Relaxed structures from a DFT study of C at the asymmetric 52.2° grain boundary (3 -4 0)/(2 -11 10) (Σ75) in fcc Ir

They can include metastable forms and reference structures, such as a clean host or a free molecule. Learned potentials proposed many of the starting structures, and made any amorphous part.

A form of the boundary (C12Ir239), relaxed in r2SCAN:
251
Lattice="9.8028 0 -0.0053 2.2622 11.3109 -0.0091 6.6209 0.7374 32.0351" pbc="T T T"
Ir 8.476 0.258 0.161
Ir 9.239 4.042 0.191
Ir 9.99 7.804 0.195
Ir 5.847 0.794 0.586
Ir 6.602 4.565 0.582
Ir 7.35 8.331 0.577
Ir 4.701 8.856 0.933
Ir 3.212 1.325 0.969
Ir 3.954 5.089 0.951
Ir 10.369 1.853 1.333
Ir 11.129 5.625 1.339
Ir 11.866 9.381 1.335
Ir 7.735 2.389 1.724
Ir 8.48 6.135 1.72
Ir 9.239 9.924 1.696
Ir 5.087 2.91 2.116
Ir 5.837 6.667 2.106
Ir 6.588 10.443 2.096
Ir 2.458 3.431 2.502
Ir 3.21 7.216 2.532
Ir 3.957 10.964 2.496
Ir 8.845 0.2 2.849
Ir 9.622 3.973 2.895
Ir 10.355 7.715 2.869
Ir 7.721 8.247 3.246
Ir 6.21 0.714 3.286
Ir 6.979 4.505 3.3
Ir 3.568 1.242 3.641
Ir 4.324 5.021 3.628
Ir 5.083 8.782 3.641
Ir 10.733 1.772 4.044
Ir 11.507 5.54 4.05
Ir 12.252 9.307 4.031
Ir 9.58 9.843 4.332
Ir 8.111 2.295 4.373
Ir 8.872 6.058 4.454
Ir 5.464 2.843 4.786
Ir 6.204 6.588 4.829
Ir 6.973 10.377 4.8
Ir 2.832 3.343 5.224
Ir 3.575 7.154 5.226
Ir 4.334 10.875 5.197
Ir 11.513 11.401 5.474
Ir 10.02 3.885 5.557
Ir 10.754 7.653 5.583
Ir 8.114 8.196 5.925
Ir 7.351 4.284 6.094
Ir 6.675 0.901 6.181
Ir 3.998 1.186 6.249
Ir 4.724 4.973 6.311
Ir 5.506 8.764 6.288
Ir 11.175 1.611 6.748
Ir 11.826 5.464 6.798
Ir 12.599 9.235 6.87
Ir 10.041 9.749 6.862
Ir 9.211 5.988 7.087
C 7.139 2.51 7.228
Ir 7.465 10.353 7.431
Ir 6.594 6.584 7.618
Ir 9.041 2.836 7.779
C 4.805 4.118 8.041
Ir 11.617 11.481 8.03
Ir 3.063 3.191 8.081
Ir 3.752 7.1 8.212
Ir 3.265 0.553 8.562
Ir 6.647 3.883 8.731
C 11.72 6.208 8.691
C 12.664 8.77 8.845
Ir 5.735 8.927 8.824
C 8.137 6.788 8.86
Ir 7.047 1.192 8.95
Ir 10.569 4.505 9.171
Ir 9.614 9.9 9.246
C 5.428 6.954 9.319
Ir 10.076 7.173 9.295
Ir 10.872 1.836 9.435
Ir 13.467 10.4 9.632
Ir 4.44 4.985 9.824
Ir 4.791 2.276 10.023
Ir 7.396 10.922 10.108
Ir 7.812 8.293 10.324
Ir 8.185 5.509 10.386
Ir 8.605 2.896 10.483
Ir 11.617 8.798 10.633
Ir 11.216 11.516 10.663
Ir 12.035 6.159 10.8
Ir 12.357 3.455 10.999
Ir 2.941 0.771 11.185
Ir 5.879 6.702 11.294
Ir 5.537 9.396 11.373
Ir 6.331 3.997 11.497
Ir 6.688 1.306 11.636
Ir 9.345 9.93 11.864
Ir 10.11 4.564 12.01
Ir 9.718 7.257 11.975
Ir 10.47 1.862 12.146
Ir 13.094 10.479 12.306
Ir 13.472 7.799 12.424
Ir 4.04 5.133 12.565
Ir 4.43 2.435 12.688
Ir 7.083 11.036 12.839
Ir 7.437 8.329 12.975
Ir 7.813 5.674 13.081
Ir 8.204 2.982 13.165
Ir 10.832 11.585 13.346
Ir 11.218 8.895 13.464
Ir 11.6 6.222 13.576
Ir 11.966 3.539 13.675
Ir 12.34 0.828 13.847
Ir 5.178 9.445 14.008
Ir 5.555 6.771 14.107
Ir 5.934 4.083 14.219
Ir 6.311 1.388 14.343
Ir 8.952 10.011 14.532
Ir 9.339 7.32 14.631
Ir 9.705 4.629 14.701
Ir 10.085 1.947 14.842
Ir 12.728 10.559 14.982
Ir 13.1 7.874 15.128
Ir 13.482 5.192 15.239
Ir 4.053 2.494 15.349
Ir 6.69 11.112 15.514
Ir 7.074 8.421 15.655
Ir 7.45 5.733 15.757
Ir 7.826 3.046 15.871
Ir 10.465 11.668 16.005
Ir 10.842 8.98 16.163
Ir 11.218 6.293 16.277
Ir 11.595 3.605 16.379
Ir 11.979 0.914 16.52
Ir 14.615 9.532 16.685
Ir 5.186 6.834 16.795
Ir 5.568 4.152 16.905
Ir 5.941 1.467 17.052
Ir 8.583 10.079 17.192
Ir 8.964 7.397 17.333
Ir 9.33 4.706 17.403
Ir 9.716 2.015 17.502
Ir 12.358 10.638 17.691
Ir 12.735 7.942 17.815
Ir 13.114 5.255 17.926
Ir 13.491 2.581 18.025
Ir 6.329 11.198 18.187
Ir 6.702 8.486 18.359
Ir 7.069 5.804 18.458
Ir 7.451 3.131 18.57
Ir 7.837 0.441 18.688
Ir 10.464 9.044 18.868
Ir 10.855 6.352 18.953
Ir 11.231 3.696 19.059
Ir 11.586 0.99 19.195
Ir 14.239 9.591 19.346
Ir 14.629 6.893 19.469
Ir 5.196 4.227 19.61
Ir 5.574 1.547 19.728
Ir 8.199 10.164 19.888
Ir 8.558 7.462 20.024
Ir 8.95 4.769 20.058
Ir 9.323 2.096 20.17
Ir 11.981 10.719 20.398
Ir 12.337 8.029 20.537
Ir 13.132 2.63 20.661
Ir 12.789 5.324 20.74
Ir 15.727 11.255 20.849
Ir 6.311 8.571 21.035
Ir 6.633 5.867 21.233
Ir 7.452 0.51 21.371
Ir 7.052 3.228 21.401
Ir 10.484 6.517 21.648
Ir 10.064 9.129 21.55
Ir 10.856 3.733 21.71
Ir 11.272 1.104 21.926
Ir 13.878 9.75 22.011
Ir 14.228 7.041 22.21
Ir 5.202 1.625 22.402
Ir 7.797 10.19 22.599
Ir 8.593 4.853 22.739
C 13.241 5.072 22.715
Ir 9.055 2.125 22.788
Ir 8.099 7.521 22.863
Ir 11.622 10.834 23.083
Ir 12.934 3.099 23.21
C 6.005 3.256 23.189
C 10.532 5.237 23.174
C 6.948 5.818 23.343
Ir 12.022 8.143 23.303
Ir 15.404 11.473 23.472
Ir 14.917 4.925 23.822
C 13.864 7.908 23.993
Ir 15.605 8.835 23.953
Ir 9.314 11.856 23.995
Ir 9.627 9.19 24.255
Ir 12.075 5.442 24.416
Ir 11.204 1.673 24.603
C 11.53 9.516 24.806
Ir 9.457 6.038 24.947
Ir 8.628 2.277 25.172
Ir 6.069 2.791 25.164
Ir 6.842 6.562 25.235
Ir 7.494 10.415 25.286
Ir 13.163 3.261 25.746
Ir 13.945 7.052 25.723
Ir 14.671 10.84 25.785
Ir 11.318 7.742 25.94
Ir 11.994 11.125 25.853
Ir 10.555 3.83 26.109
Ir 7.914 4.373 26.451
Ir 8.649 8.141 26.477
Ir 7.156 0.625 26.56
Ir 14.335 1.15 26.837
Ir 15.094 4.871 26.808
Ir 15.837 8.683 26.81
Ir 11.696 1.649 27.234
Ir 12.465 5.437 27.205
Ir 13.205 9.182 27.248
Ir 9.797 5.967 27.58
Ir 9.089 2.182 27.702
Ir 10.558 9.731 27.661
Ir 6.417 2.719 28.003
Ir 7.161 6.486 27.984
Ir 7.936 10.254 27.99
Ir 13.585 3.244 28.393
Ir 14.344 7.005 28.406
Ir 15.1 10.783 28.393
Ir 11.69 7.521 28.734
Ir 12.459 11.312 28.748
Ir 10.948 3.779 28.788
Ir 9.047 8.053 29.139
Ir 8.314 4.311 29.164
Ir 9.824 11.826 29.185
Ir 14.712 1.062 29.538
Ir 15.458 4.81 29.502
Ir 16.211 8.595 29.532
Ir 12.081 1.582 29.937
Ir 12.832 5.358 29.927
Ir 13.582 9.116 29.918
Ir 9.43 2.101 30.337
Ir 10.189 5.891 30.313
Ir 10.934 9.637 30.31
Ir 6.803 2.645 30.699
Ir 7.54 6.401 30.695
Ir 8.3 10.173 30.701
Ir 13.968 3.17 31.101
Ir 14.715 6.937 31.083
Ir 15.457 10.701 31.065
Ir 12.821 11.232 31.448
Ir 11.318 3.695 31.457
Ir 12.067 7.461 31.452
Ir 8.679 4.222 31.839
Ir 9.43 7.984 31.843
Ir 10.192 11.768 31.873

A form of the boundary (C12Ir239), relaxed in r2SCAN:
251
Lattice="9.8028 0 -0.0017 2.2622 11.3109 0.0026 6.5056 0.4354 32.1158" pbc="T T T"
Ir 8.476 0.256 0.157
Ir 9.244 4.038 0.204
Ir 9.988 7.806 0.172
Ir 5.848 0.794 0.585
Ir 6.602 4.564 0.588
Ir 7.351 8.332 0.581
Ir 3.954 5.092 0.944
Ir 4.703 8.854 0.931
Ir 3.214 1.322 0.976
Ir 11.867 9.381 1.34
Ir 10.37 1.85 1.351
Ir 11.129 5.626 1.353
Ir 7.735 2.388 1.731
Ir 8.482 6.138 1.731
Ir 9.237 9.923 1.691
Ir 5.089 2.915 2.106
Ir 5.836 6.665 2.101
Ir 6.59 10.441 2.096
Ir 2.458 3.43 2.512
Ir 3.212 7.218 2.508
Ir 3.958 10.969 2.503
Ir 8.842 0.197 2.848
Ir 9.616 3.972 2.897
Ir 10.348 7.715 2.856
Ir 6.212 0.714 3.282
Ir 6.975 4.505 3.307
Ir 7.715 8.247 3.25
Ir 3.583 1.255 3.643
Ir 4.328 5.019 3.627
Ir 5.093 8.775 3.636
Ir 12.258 9.308 4.027
Ir 10.739 1.777 4.059
Ir 11.494 5.543 4.05
Ir 9.57 9.831 4.322
Ir 8.107 2.302 4.382
Ir 8.867 6.049 4.482
Ir 5.457 2.838 4.782
Ir 6.215 6.582 4.826
Ir 6.973 10.381 4.805
Ir 3.599 7.146 5.205
Ir 4.347 10.891 5.193
Ir 2.831 3.346 5.264
Ir 9.237 0.117 5.48
Ir 10.737 7.66 5.532
Ir 10.01 3.856 5.58
Ir 8.098 8.191 5.931
Ir 7.351 4.266 6.12
Ir 6.66 0.902 6.184
Ir 3.976 1.171 6.271
Ir 4.728 4.961 6.322
Ir 5.495 8.775 6.299
Ir 11.899 5.455 6.729
Ir 12.652 9.313 6.687
Ir 11.157 1.598 6.787
Ir 10.01 9.788 6.836
Ir 9.126 6.027 7.233
C 7.108 2.479 7.27
Ir 7.479 10.344 7.452
Ir 6.537 6.558 7.647
Ir 9.012 2.78 7.792
Ir 3.91 7.144 8.013
C 4.712 4.09 8.064
Ir 11.64 11.408 8.053
Ir 2.976 3.16 8.188
Ir 11.071 7.788 8.24
C 10.796 5.865 8.339
Ir 3.213 0.457 8.579
Ir 6.555 3.785 8.754
C 8.122 6.679 8.898
Ir 5.801 8.906 8.852
Ir 7.005 1.075 8.983
C 12.707 8.486 9.123
Ir 9.607 9.774 9.281
Ir 10.47 4.347 9.442
C 5.38 6.854 9.366
Ir 10.818 1.681 9.507
Ir 13.417 10.233 9.638
Ir 4.311 5.016 9.813
Ir 4.732 2.16 10.047
Ir 7.35 10.78 10.139
Ir 7.881 8.12 10.297
Ir 8.159 5.399 10.403
Ir 8.52 2.768 10.528
Ir 11.173 11.388 10.689
Ir 11.541 8.588 10.806
Ir 12.32 3.341 11.033
Ir 11.921 5.974 11.019
Ir 2.883 0.635 11.213
Ir 5.842 6.607 11.33
Ir 5.495 9.267 11.414
Ir 6.249 3.869 11.513
Ir 6.638 1.177 11.67
Ir 9.286 9.791 11.886
Ir 9.668 7.103 11.982
Ir 10.038 4.436 12.094
Ir 10.418 1.729 12.193
Ir 13.056 10.337 12.348
Ir 13.431 7.667 12.488
Ir 4.009 4.999 12.607
Ir 4.385 2.303 12.712
Ir 7.029 10.9 12.875
Ir 7.385 8.196 13.002
Ir 7.753 5.538 13.092
Ir 8.136 2.85 13.207
Ir 10.787 11.451 13.375
Ir 11.162 8.76 13.5
Ir 11.547 6.083 13.647
Ir 11.918 3.4 13.728
Ir 12.286 0.692 13.873
Ir 5.517 6.636 14.148
Ir 5.134 9.316 14.057
Ir 5.874 3.951 14.251
Ir 6.258 1.246 14.39
Ir 8.904 9.877 14.559
Ir 9.283 7.186 14.659
Ir 9.639 4.494 14.772
Ir 10.025 1.81 14.882
Ir 12.677 10.422 15.026
Ir 13.048 7.741 15.177
Ir 13.433 5.054 15.287
Ir 4 2.356 15.38
Ir 6.64 10.977 15.557
Ir 7.025 8.289 15.69
Ir 7.398 5.598 15.793
Ir 7.776 2.909 15.91
Ir 8.151 0.222 16.057
Ir 10.789 8.846 16.205
Ir 11.167 6.157 16.322
Ir 11.54 3.465 16.425
Ir 11.925 0.778 16.558
Ir 14.565 9.399 16.735
Ir 5.132 6.7 16.828
Ir 5.517 4.014 16.938
Ir 5.888 1.333 17.089
Ir 8.54 9.944 17.233
Ir 8.926 7.261 17.343
Ir 9.282 4.568 17.456
Ir 9.661 1.878 17.556
Ir 12.307 10.509 17.726
Ir 12.691 7.804 17.864
Ir 13.048 5.119 17.967
Ir 13.431 2.439 18.058
Ir 6.279 11.062 18.242
Ir 6.647 8.355 18.387
Ir 7.018 5.671 18.468
Ir 7.403 2.995 18.615
Ir 7.778 0.303 18.74
Ir 10.429 8.905 18.909
Ir 10.812 6.217 19.023
Ir 11.18 3.559 19.113
Ir 11.536 0.855 19.24
Ir 14.18 9.452 19.403
Ir 14.556 6.756 19.508
Ir 5.134 4.087 19.627
Ir 5.509 1.418 19.767
Ir 8.147 10.026 19.922
Ir 8.527 7.319 20.021
Ir 8.897 4.651 20.133
Ir 9.279 1.964 20.229
Ir 11.927 10.577 20.445
Ir 12.316 7.885 20.602
Ir 13.07 2.487 20.702
Ir 12.723 5.148 20.785
Ir 15.682 11.12 20.902
Ir 6.644 5.781 21.096
Ir 6.245 8.414 21.082
Ir 7.024 3.167 21.309
Ir 7.392 0.367 21.426
Ir 10.045 8.987 21.587
Ir 10.406 6.355 21.712
Ir 10.684 3.635 21.818
Ir 11.215 0.974 21.976
Ir 13.833 9.595 22.068
Ir 14.254 6.738 22.302
Ir 5.148 1.522 22.477
Ir 7.747 10.074 22.608
C 13.185 4.9 22.749
Ir 8.095 7.408 22.673
Ir 8.958 1.981 22.834
C 5.858 3.269 22.993
Ir 11.56 10.68 23.132
C 10.443 5.076 23.217
Ir 12.764 2.848 23.263
Ir 12.01 7.97 23.361
Ir 15.352 11.297 23.536
C 7.769 5.89 23.776
Ir 7.494 3.967 23.876
Ir 15.589 8.594 23.927
Ir 6.926 0.347 24.062
Ir 14.655 4.61 24.102
C 13.853 7.665 24.051
Ir 9.553 8.975 24.323
Ir 12.028 5.197 24.468
Ir 11.086 1.41 24.663
C 11.457 9.276 24.845
Ir 9.439 5.728 24.882
Ir 8.555 1.966 25.279
Ir 7.408 10.157 25.328
Ir 5.913 2.442 25.428
Ir 6.666 6.3 25.386
Ir 13.07 2.98 25.816
Ir 13.837 6.794 25.793
Ir 14.589 10.583 25.844
Ir 11.905 10.852 25.931
Ir 11.214 7.488 25.995
Ir 10.467 3.564 26.184
Ir 8.555 7.899 26.536
Ir 7.828 4.094 26.583
Ir 9.328 11.637 26.635
Ir 14.218 0.864 26.922
Ir 14.966 4.609 26.91
Ir 15.734 8.408 26.851
Ir 11.592 1.374 27.31
Ir 12.35 5.173 27.289
Ir 13.108 8.916 27.333
Ir 9.698 5.705 27.634
Ir 10.458 9.452 27.733
Ir 8.995 1.924 27.793
Ir 6.307 2.447 28.088
Ir 7.071 6.212 28.065
Ir 7.826 9.978 28.056
Ir 13.472 2.979 28.479
Ir 14.237 6.736 28.488
Ir 14.982 10.5 28.472
Ir 11.59 7.25 28.808
Ir 12.353 11.04 28.833
Ir 10.85 3.508 28.865
Ir 8.949 7.783 29.219
Ir 8.217 4.04 29.259
Ir 9.723 11.557 29.267
Ir 14.607 0.785 29.612
Ir 15.353 4.536 29.607
Ir 16.107 8.325 29.604
Ir 11.975 1.314 30.019
Ir 12.729 5.09 30.014
Ir 13.476 8.84 30.009
Ir 9.328 1.832 30.424
Ir 10.083 5.617 30.384
Ir 10.83 9.367 30.384
Ir 6.698 2.374 30.775
Ir 7.436 6.129 30.762
Ir 8.195 9.904 30.765
Ir 15.351 10.433 31.139
Ir 13.862 2.901 31.184
Ir 14.611 6.663 31.171
Ir 11.214 3.423 31.534
Ir 11.963 7.19 31.527
Ir 12.717 10.96 31.531
Ir 8.577 3.949 31.943
Ir 9.321 7.717 31.911
Ir 10.089 11.498 31.958

A form of the boundary (C12Ir239), relaxed in r2SCAN:
251
Lattice="9.8028 0 -0.0063 2.2622 11.3109 0.0027 6.5182 0.4289 32.1326" pbc="T T T"
Ir 8.476 0.256 0.158
Ir 9.243 4.037 0.202
Ir 9.988 7.807 0.173
Ir 5.847 0.795 0.587
Ir 6.602 4.564 0.585
Ir 7.349 8.331 0.578
Ir 3.954 5.092 0.948
Ir 4.703 8.855 0.93
Ir 3.214 1.323 0.976
Ir 10.37 1.849 1.341
Ir 11.131 5.626 1.345
Ir 11.867 9.384 1.34
Ir 7.735 2.387 1.731
Ir 8.482 6.137 1.729
Ir 9.236 9.922 1.69
Ir 5.09 2.914 2.111
Ir 5.836 6.665 2.1
Ir 6.59 10.442 2.097
Ir 2.458 3.429 2.511
Ir 3.212 7.218 2.508
Ir 3.957 10.97 2.504
Ir 8.84 0.199 2.851
Ir 9.615 3.97 2.892
Ir 10.348 7.714 2.855
Ir 7.715 8.247 3.246
Ir 6.209 0.716 3.288
Ir 6.975 4.505 3.306
Ir 3.577 1.247 3.639
Ir 4.33 5.018 3.627
Ir 5.093 8.776 3.634
Ir 11.493 5.543 4.039
Ir 12.263 9.31 4.021
Ir 10.736 1.776 4.056
Ir 9.571 9.831 4.321
Ir 8.104 2.303 4.385
Ir 8.869 6.053 4.472
Ir 5.454 2.85 4.79
Ir 6.214 6.585 4.823
Ir 6.976 10.382 4.808
Ir 3.603 7.156 5.223
Ir 4.343 10.88 5.198
Ir 2.829 3.341 5.255
Ir 9.24 0.113 5.49
Ir 10.753 7.673 5.525
Ir 10.005 3.852 5.571
Ir 8.1 8.197 5.919
Ir 7.357 4.28 6.124
Ir 6.653 0.907 6.172
Ir 3.971 1.166 6.268
Ir 4.722 4.965 6.324
Ir 5.5 8.767 6.298
Ir 11.896 5.447 6.697
Ir 12.658 9.283 6.727
Ir 11.149 1.591 6.773
Ir 10.02 9.787 6.833
Ir 9.082 6.038 7.223
C 7.112 2.472 7.261
Ir 7.489 10.34 7.464
Ir 6.503 6.582 7.663
Ir 9.007 2.762 7.798
C 4.729 4.056 8.044
Ir 3.876 7.111 8.073
Ir 11.66 11.37 8.06
Ir 2.981 3.152 8.152
Ir 11.028 7.734 8.231
C 10.751 5.794 8.26
Ir 3.234 0.479 8.578
Ir 6.566 3.762 8.754
C 8.095 6.665 8.904
Ir 5.732 8.938 8.85
Ir 7.006 1.057 8.983
Ir 9.589 9.755 9.275
C 5.407 6.963 9.387
Ir 10.822 1.674 9.503
Ir 10.467 4.335 9.459
C 12.435 7.308 9.605
Ir 13.431 10.323 9.685
Ir 4.343 4.902 9.824
Ir 4.734 2.159 10.052
Ir 7.358 10.784 10.148
Ir 7.86 8.113 10.297
Ir 8.155 5.394 10.408
Ir 8.52 2.765 10.53
Ir 11.171 11.357 10.692
Ir 11.597 8.666 10.778
Ir 11.977 5.976 10.976
Ir 12.313 3.346 11.06
Ir 2.872 0.628 11.21
Ir 5.826 6.594 11.321
Ir 5.494 9.259 11.417
Ir 6.246 3.862 11.526
Ir 6.636 1.172 11.675
Ir 9.271 9.793 11.891
Ir 9.645 7.101 12.005
Ir 10.023 4.425 12.105
Ir 10.415 1.729 12.199
Ir 13.057 10.335 12.344
Ir 13.446 7.67 12.525
Ir 4.02 4.999 12.631
Ir 4.372 2.291 12.719
Ir 7.021 10.899 12.885
Ir 7.39 8.192 13.007
Ir 7.762 5.535 13.104
Ir 8.125 2.836 13.218
Ir 10.781 11.447 13.38
Ir 11.162 8.755 13.488
Ir 11.541 6.086 13.648
Ir 11.912 3.399 13.737
Ir 12.289 0.692 13.885
Ir 5.135 9.316 14.068
Ir 5.516 6.635 14.16
Ir 5.879 3.952 14.258
Ir 6.259 1.248 14.392
Ir 8.898 9.876 14.565
Ir 9.284 7.188 14.669
Ir 9.644 4.491 14.778
Ir 10.021 1.804 14.888
Ir 12.672 10.424 15.035
Ir 13.047 7.739 15.185
Ir 13.432 5.049 15.293
Ir 4 2.355 15.391
Ir 6.64 10.978 15.568
Ir 7.025 8.288 15.701
Ir 7.398 5.599 15.799
Ir 7.772 2.909 15.932
Ir 8.15 0.22 16.062
Ir 10.79 8.842 16.198
Ir 11.165 6.153 16.332
Ir 11.538 3.464 16.429
Ir 11.922 0.773 16.562
Ir 14.562 9.396 16.739
Ir 5.131 6.703 16.837
Ir 5.516 4.013 16.945
Ir 5.89 1.328 17.095
Ir 8.542 9.947 17.242
Ir 8.918 7.26 17.352
Ir 9.279 4.564 17.462
Ir 9.665 1.876 17.565
Ir 12.303 10.504 17.738
Ir 12.684 7.799 17.872
Ir 13.046 5.116 17.97
Ir 13.427 2.435 18.062
Ir 6.273 11.06 18.245
Ir 6.65 8.353 18.393
Ir 7.022 5.665 18.482
Ir 7.401 2.996 18.642
Ir 7.781 0.305 18.751
Ir 10.438 8.915 18.912
Ir 10.8 6.217 19.026
Ir 11.173 3.559 19.123
Ir 11.542 0.852 19.245
Ir 14.191 9.461 19.411
Ir 14.543 6.752 19.499
Ir 5.116 4.082 19.606
Ir 5.506 1.417 19.787
Ir 8.148 10.023 19.931
Ir 8.54 7.327 20.025
Ir 8.917 4.65 20.126
Ir 9.292 1.959 20.239
Ir 11.927 10.58 20.455
Ir 12.316 7.89 20.604
Ir 13.069 2.493 20.713
Ir 12.736 5.157 20.809
Ir 15.69 11.124 20.92
Ir 6.25 8.405 21.07
Ir 6.586 5.775 21.154
Ir 7.391 0.394 21.438
Ir 6.966 3.085 21.352
Ir 10.042 8.987 21.601
Ir 10.407 6.358 21.723
Ir 10.703 3.639 21.833
Ir 11.205 0.967 21.982
Ir 13.829 9.592 22.078
Ir 14.22 6.85 22.307
Ir 5.131 1.428 22.445
C 6.128 4.444 22.526
Ir 7.741 10.077 22.628
C 13.156 4.788 22.743
Ir 8.095 7.416 22.671
Ir 8.973 1.996 22.855
Ir 11.557 10.695 23.147
C 10.467 5.086 23.227
Ir 12.83 2.814 23.28
Ir 11.996 7.99 23.376
Ir 15.329 11.273 23.553
Ir 7.534 4.017 23.899
C 7.811 5.957 23.871
Ir 15.582 8.6 23.978
Ir 6.903 0.382 24.07
Ir 14.686 4.64 24.057
C 13.833 7.696 24.087
Ir 9.556 8.99 24.332
Ir 12.059 5.169 24.467
Ir 11.073 1.411 24.666
Ir 9.481 5.714 24.907
C 11.451 9.28 24.87
Ir 8.543 1.965 25.298
Ir 5.905 2.468 25.404
Ir 6.666 6.304 25.433
Ir 7.414 10.161 25.357
Ir 13.062 2.985 25.833
Ir 13.84 6.786 25.806
Ir 14.592 10.586 25.862
Ir 11.206 7.471 26.006
Ir 11.909 10.844 25.958
Ir 10.463 3.554 26.211
Ir 7.81 4.078 26.605
Ir 8.558 7.9 26.559
Ir 9.323 11.638 26.64
Ir 14.219 0.871 26.932
Ir 14.96 4.596 26.907
Ir 15.733 8.411 26.875
Ir 11.587 1.369 27.322
Ir 12.349 5.166 27.308
Ir 13.108 8.901 27.34
Ir 9.694 5.698 27.658
Ir 10.458 9.449 27.745
Ir 8.991 1.921 27.809
Ir 6.3 2.442 28.109
Ir 7.07 6.208 28.091
Ir 7.827 9.975 28.075
Ir 13.47 2.976 28.496
Ir 14.233 6.734 28.503
Ir 14.986 10.505 28.491
Ir 11.587 7.246 28.824
Ir 12.353 11.036 28.842
Ir 10.847 3.504 28.884
Ir 8.947 7.781 29.238
Ir 8.215 4.038 29.275
Ir 9.722 11.553 29.279
Ir 14.606 0.782 29.626
Ir 15.351 4.533 29.622
Ir 16.105 8.323 29.62
Ir 11.973 1.309 30.034
Ir 12.727 5.087 30.03
Ir 13.473 8.838 30.019
Ir 9.326 1.83 30.44
Ir 10.08 5.614 30.402
Ir 10.828 9.365 30.399
Ir 6.695 2.368 30.79
Ir 7.432 6.125 30.786
Ir 8.193 9.903 30.789
Ir 13.859 2.896 31.2
Ir 14.609 6.66 31.183
Ir 15.349 10.429 31.155
Ir 11.96 7.188 31.545
Ir 12.715 10.957 31.543
Ir 11.213 3.42 31.552
Ir 9.32 7.714 31.928
Ir 8.575 3.945 31.958
Ir 10.087 11.495 31.972
